Relaxed structures from a DFT study of a vacancy of O next to a vacancy of Si in SiO2 (P3221)

They can include metastable forms and reference structures, such as a clean host or a free molecule. Learned potentials proposed many of the starting structures, and made any amorphous part.

A periodic cell (O95Si47, charge +1, net moment 1 μB), relaxed in HSE06:
142
Lattice="-12.2981 4.2602 0 -2.4596 -12.7805 0 7.3788 4.2602 10.8321" pbc="T T T"
Si -10.968 -2.047 0.017
Si -6.027 -2.021 0.025
Si -6.057 -10.452 0.059
Si -8.665 2.065 0.176
Si -3.319 -6.277 0.356
O -11.979 -6.117 0.467
O -7.018 -6.119 0.547
O -9.494 -1.726 0.58
O -4.6 -10.177 0.683
O 0.102 -1.855 0.828
O -4.702 -1.549 0.801
O -7.217 2.368 0.782
O -9.5 -6.951 0.922
O -2.336 -2.491 0.967
O -2.142 -10.997 1.097
O -7.08 -2.486 1.146
O -4.623 1.889 1.209
O -4.551 -6.742 1.296
O -11.85 -2.499 1.286
O -2.02 -5.973 1.351
O -9.753 1.689 1.38
Si -10.92 -6.608 1.587
Si -3.556 -10.692 1.797
Si -6.068 -6.526 1.788
Si -8.522 -2.206 1.779
Si -3.662 -2.207 1.827
Si -6.08 1.988 1.856
Si -11.133 2.242 1.966
O -11.457 -7.93 2.333
Si -0.778 -6.574 2.304
O -9.053 -3.566 2.426
O -6.625 -7.877 2.471
O -4.22 -3.567 2.482
O -6.477 0.558 2.46
O -1.652 0.721 2.453
O -1.315 -8.029 2.743
O -10.732 -5.516 2.735
O -6.128 -5.332 2.872
O -8.46 -1.074 2.934
O 1.272 -0.79 2.949
O -3.411 -9.59 2.962
O -3.351 -1.193 3.042
O -6.041 3.105 3.008
Si -9.886 -4.401 3.505
O 0.495 -2.991 3.458
Si -7.535 -8.546 3.623
Si -5.224 -4.21 3.579
Si -7.483 0.026 3.593
Si -2.552 0.071 3.61
Si -9.908 4.457 3.587
Si -2.5 -8.509 3.725
O -0.128 -5.844 3.704
O -0.705 -2.611 3.808
O -3.366 -7.22 4.15
O -6.175 -3.089 4.231
O -8.4 1.226 4.167
O 1.544 1.387 4.236
O -8.509 -7.49 4.327
O -10.967 -3.547 4.296
O -3.578 1.102 4.273
O -8.893 -4.972 4.622
O -4.098 3.616 4.745
O -9.044 3.714 4.711
O -4.354 -4.873 4.763
O -6.558 -0.557 4.772
O -1.544 -0.463 4.788
Si 0.811 -6.481 4.99
O -1.838 -9.119 5.06
Si -8.485 2.337 5.332
Si -8.532 -6.309 5.415
Si -3.724 -6.222 5.362
Si -6.315 -2.01 5.423
Si -3.633 2.24 5.423
Si -1.114 -1.823 5.481
Si 1.289 2.286 5.552
O 2.134 -5.832 5.808
O -2.16 2.436 6.029
O -7.057 2.597 6.012
O -7.099 -6.092 6.092
O -0.145 -6.847 6.223
O -2.447 -5.766 6.217
O 0.263 -1.741 6.247
O -2.323 -2.526 6.255
O -7.618 -2.322 6.308
O -4.943 -1.995 6.272
O 2.687 2.506 6.288
O -4.702 -6.999 6.376
O 2.777 -2.446 6.447
O 0.268 1.594 6.591
O -4.645 1.774 6.589
O -7.112 6.11 6.584
Si -9.044 -1.971 6.983
Si -6.062 -6.685 7.159
Si -1.37 -6.464 7.182
Si -3.686 -2.375 7.197
Si -1.186 1.93 7.204
Si -6.114 2.036 7.198
Si 1.43 -2.258 7.284
Si 3.787 2.006 7.347
O 2.858 -7.608 7.75
O 0.947 -3.692 7.809
O -1.73 0.56 7.84
O -6.717 0.675 7.788
O -4.111 4.735 7.846
O -1.95 -7.766 7.917
O -3.97 -3.757 7.978
O 3.426 0.586 8.016
O 3.53 -5.096 8.152
O -5.848 -5.583 8.306
O -0.936 -5.43 8.327
O -3.491 -1.224 8.306
O -1.143 3.048 8.358
O -6.058 3.108 8.401
O 1.661 -1.248 8.515
O 3.856 3.12 8.506
Si -0.032 -4.271 8.95
Si 2.28 -8.42 9.019
Si -4.986 -4.451 9.033
Si -2.629 -0.063 9.019
Si -7.595 -0.009 8.955
Si -5.071 4.208 9.027
Si -0.254 4.185 9.062
Si 2.594 -0.111 9.213
O -0.976 -3.068 9.443
O -5.931 5.433 9.619
O -6.01 -3.407 9.682
O -3.565 1.052 9.72
O 1.357 -7.396 9.833
O -6.616 -0.951 9.808
O 1.628 0.985 9.887
O -1.232 5.122 9.946
O 4.224 -3.165 10.043
O 0.834 3.508 10.027
O 5.838 3.711 10.044
O 0.828 -4.833 10.185
O -1.653 -0.657 10.157
O -4.201 3.563 10.219
O -4.186 -5.107 10.267
O 3.597 -0.699 10.345
Si -6.072 -2.158 10.693
Si -1.08 -2.061 10.697
Si 6.137 2.286 10.748

A periodic cell (O95Si47, charge -1, net moment 1 μB), relaxed in HSE06:
142
Lattice="-12.2981 4.2602 0 -2.4596 -12.7805 0 7.3788 4.2602 10.8321" pbc="T T T"
Si -6.059 -10.47 0.043
Si -10.977 -1.981 0.057
Si -6.007 -2.027 0.053
Si -8.591 2.169 0.09
Si -3.321 -6.242 0.37
O -12.009 -6.099 0.495
O -7.082 -6.105 0.61
O -9.483 -1.689 0.591
O -12.018 2.622 0.622
O -4.599 -10.206 0.663
O -7.11 2.474 0.66
O -4.651 -1.607 0.794
O -9.557 -6.943 1.03
O -2.214 -2.364 0.993
O -2.154 -10.996 1.12
O -7.076 -2.489 1.165
O -9.634 1.797 1.248
O -4.598 1.811 1.196
O -4.577 -6.717 1.277
O -11.859 -2.443 1.313
O -2.041 -5.95 1.37
Si -11.009 -6.624 1.655
Si -3.577 -10.709 1.807
Si -6.076 -6.49 1.812
Si -8.531 -2.217 1.783
Si -3.568 -2.2 1.833
Si -6.075 1.996 1.789
Si -11.147 2 1.871
O -11.606 -7.943 2.343
Si -0.79 -6.529 2.332
O -9.097 -3.597 2.374
O -6.605 0.593 2.353
O -6.607 -7.842 2.513
O -4.135 -3.576 2.469
O 0.56 -3.599 2.486
O -1.671 0.721 2.467
O -1.339 -8.02 2.69
O -10.826 -5.514 2.798
O -3.447 -9.569 2.94
O -6.085 -5.283 2.88
O -3.387 -1.169 3.047
O -8.457 -1.133 2.976
O 1.258 -1.088 2.994
O -5.992 3.082 2.972
Si -9.898 -4.411 3.5
Si -7.507 -8.578 3.629
Si -5.14 -4.183 3.583
Si -7.52 0.043 3.555
Si -10.051 4.281 3.56
Si -2.484 -8.527 3.699
Si -2.491 0.01 3.663
O -0.174 -5.948 3.768
O -3.333 -7.249 4.19
O -6.077 -3.055 4.248
O -8.426 1.205 4.191
O 1.367 1.197 4.229
O -3.524 1.054 4.331
O -8.5 -7.567 4.373
O -10.86 -3.515 4.38
O -0.894 -3.177 4.394
O -8.845 -5.035 4.532
O -6.506 -0.502 4.679
O -4.054 3.575 4.725
O -9.064 3.699 4.701
O -4.303 -4.886 4.764
O -1.476 -0.535 4.771
O -1.802 -9.205 4.989
Si 0.825 -6.445 5.007
Si -8.546 2.322 5.346
Si -8.514 -6.333 5.397
Si -3.683 -6.227 5.384
Si -1.086 -1.983 5.428
Si -6.276 -1.928 5.39
Si -3.612 2.209 5.443
Si 1.247 2.17 5.504
O 2.138 -5.745 5.807
O -7.11 2.588 6.032
O -7.083 -6.088 6.069
O -2.167 2.441 6.101
O -7.612 -2.227 6.241
O 2.692 2.366 6.165
O -0.075 -6.841 6.278
O -2.42 -5.804 6.265
O -4.953 -1.829 6.288
O -4.691 -6.981 6.39
O -2.334 -2.361 6.434
O 0.205 -1.621 6.375
O 2.726 -2.452 6.469
O 0.261 1.598 6.643
O -4.671 1.797 6.588
O -7.096 6.141 6.577
Si -9.033 -1.907 6.949
Si -6.056 -6.663 7.162
Si -1.317 -6.479 7.211
Si -3.713 -2.256 7.229
Si -6.135 2.061 7.204
Si 1.367 -2.216 7.3
Si -1.188 1.918 7.265
Si 3.774 2.012 7.295
O 2.886 -7.565 7.69
O -6.702 0.696 7.822
O -4.122 4.758 7.835
O -1.839 -7.835 7.897
O -4.083 -3.677 7.9
O 0.911 -3.649 7.886
O -1.76 0.579 7.932
O 3.45 0.626 8.046
O 3.538 -5.065 8.152
O -5.87 -5.558 8.306
O -0.936 -5.446 8.376
O -3.619 -1.163 8.424
O -6.066 3.146 8.396
O -1.107 3.053 8.402
O 3.794 3.208 8.372
O 1.709 -1.249 8.558
Si 2.268 -8.388 8.935
Si -5.005 -4.399 9
Si -0.065 -4.259 9.002
Si -7.6 0.018 8.974
Si -5.08 4.25 9.03
Si -2.682 -0.044 9.092
Si -0.192 4.195 9.064
Si 2.608 -0.089 9.227
O -1.042 -3.104 9.547
O -5.94 5.469 9.614
O -6.036 -3.388 9.693
O 1.35 -7.355 9.753
O -6.652 -0.935 9.846
O -3.586 1.096 9.785
O 1.614 0.994 9.886
O 5.811 3.735 9.945
O -1.142 5.22 9.852
O 4.218 -3.125 10.048
O -4.064 -5.005 10.144
O 0.856 3.522 10.08
O 0.804 -4.827 10.237
O -1.716 -0.673 10.224
O -4.19 3.604 10.203
O 3.614 -0.65 10.373
Si -6.095 -2.153 10.713
Si 6.25 2.376 10.732
Si -1.151 -2.073 10.777

A periodic cell (O95Si47, charge -1, net moment 1 μB), relaxed in HSE06:
142
Lattice="-12.2981 4.2602 0 -2.4596 -12.7805 0 7.3788 4.2602 10.8321" pbc="T T T"
Si -8.526 -6.352 0.046
Si -6.051 -1.932 0.082
Si -6.066 -10.688 0.178
Si -3.383 -6.158 0.256
O -12.038 -6.041 0.528
O -6.988 2.565 0.535
O -9.518 -1.824 0.579
O -12.009 2.573 0.592
O -7.064 -6.139 0.685
O -4.613 -10.547 0.84
O -4.644 -1.579 0.758
O -2.197 -2.334 1.025
O -11.971 -2.513 1.146
O -9.482 1.838 1.067
O -2.107 -11.082 1.214
O -9.583 -6.654 1.225
O -4.545 -6.731 1.223
O -2.076 -5.841 1.174
O -7.07 -2.447 1.213
O -4.638 1.693 1.348
Si -10.942 2.081 1.694
Si -6.015 -6.539 1.838
Si -11.071 -6.376 1.784
Si -8.555 -2.248 1.805
Si -3.594 -2.172 1.813
Si -6.124 2.092 1.808
Si -3.518 -10.899 1.968
Si -0.913 -6.521 2.153
O -11.287 0.566 2.256
O -6.82 0.796 2.418
O -1.554 -7.979 2.506
O -6.431 -7.929 2.536
O -11.543 -7.733 2.52
O -9.022 -3.629 2.468
O -4.171 -3.54 2.45
O -1.378 0.5 2.729
O -11.091 -5.16 2.838
O -6.019 -5.356 2.933
O -8.538 -1.087 2.926
O 1.432 -1.105 2.879
O -6.079 3.296 2.878
O -3.475 -9.677 3.022
O -3.417 -1.123 3.013
O -0.445 -5.792 3.509
Si -7.373 -8.65 3.626
Si -5.124 -4.19 3.589
Si -10.086 -4.12 3.597
Si -7.624 0.054 3.588
Si -9.995 4.293 3.609
Si -2.528 -8.531 3.655
Si -2.185 -0.426 3.783
O -10.821 -2.864 4.218
O -3.387 -7.313 4.265
O -6.127 -3.132 4.275
O -1.223 -1.617 4.333
O 1.287 1.072 4.301
O -8.587 1.085 4.36
O -4.009 3.052 4.419
O -8.072 -7.511 4.519
O -9.237 -5.046 4.64
O -6.504 -0.545 4.58
O -4.167 -4.839 4.714
O -9.055 3.633 4.743
O -1.679 -9.185 4.855
Si 0.598 -5.804 4.941
O -2.894 0.567 4.856
O -0.093 -4.106 5.229
Si -8.575 -6.272 5.429
Si -3.771 -6.239 5.403
Si -6.301 -1.942 5.367
Si -0.849 -2.706 5.532
Si -3.451 1.964 5.468
Si 1.264 2.196 5.459
Si -8.58 2.267 5.456
O 2.063 -5.493 5.946
O -7.079 2.45 6.017
O -0.208 -6.67 6.068
O 2.726 2.366 6.076
O -5.005 -6.862 6.22
O -7.65 -2.148 6.235
O -4.894 -1.855 6.164
O -2.192 2.63 6.223
O -7.322 -5.728 6.292
O -2.306 -2.799 6.302
O -2.638 -5.931 6.485
O 0.147 -1.828 6.489
O -4.623 1.648 6.531
O -7.142 5.89 6.504
O 0.265 1.72 6.624
O 2.743 -2.372 6.675
Si -9.098 -1.807 6.949
Si -3.661 -2.386 7.077
Si -6.229 -6.511 7.184
Si -1.304 -6.48 7.191
Si -6.072 1.937 7.172
Si 3.765 1.953 7.225
Si -1.155 2.029 7.301
Si 1.347 -2.246 7.474
O 2.83 -7.473 7.721
O -4.209 -3.71 7.805
O -6.595 0.576 7.842
O -4.278 4.855 7.751
O -1.598 -7.924 7.87
O -1.687 0.645 7.895
O 3.33 0.62 8.008
O 3.545 -5.034 8.194
O 0.979 -3.627 8.201
O -3.403 -1.263 8.213
O -6.022 3.05 8.339
O 3.865 3.17 8.268
O -5.876 -5.584 8.448
O -0.889 -5.47 8.379
O -1.023 3.114 8.474
O 1.522 -1.14 8.635
Si 2.284 -8.422 8.902
Si -5.052 -4.326 9.01
Si -2.577 -0.122 8.987
Si -7.606 0.046 8.987
Si -5.077 4.181 8.975
Si -0.081 4.281 9.038
Si -0.044 -4.37 9.184
Si 2.468 0.014 9.225
O -1.021 5.458 9.603
O -6.062 -3.277 9.679
O -3.553 0.935 9.722
O -5.962 5.307 9.707
O -1.085 -3.323 9.837
O 1.512 1.167 9.818
O 5.867 3.638 9.847
O 1.33 -7.56 9.872
O 4.167 -2.97 9.88
O -6.782 -0.852 10.037
O -4.07 3.501 10.032
O -1.595 -0.764 10.091
O -4.034 -4.81 10.156
O 0.808 3.688 10.236
O 0.842 -5.036 10.358
O 3.461 -0.533 10.382
Si 6.244 2.311 10.702
Si -6.133 -2.105 10.783
Si -3.602 2.154 10.791
Si -1.07 6.576 10.755
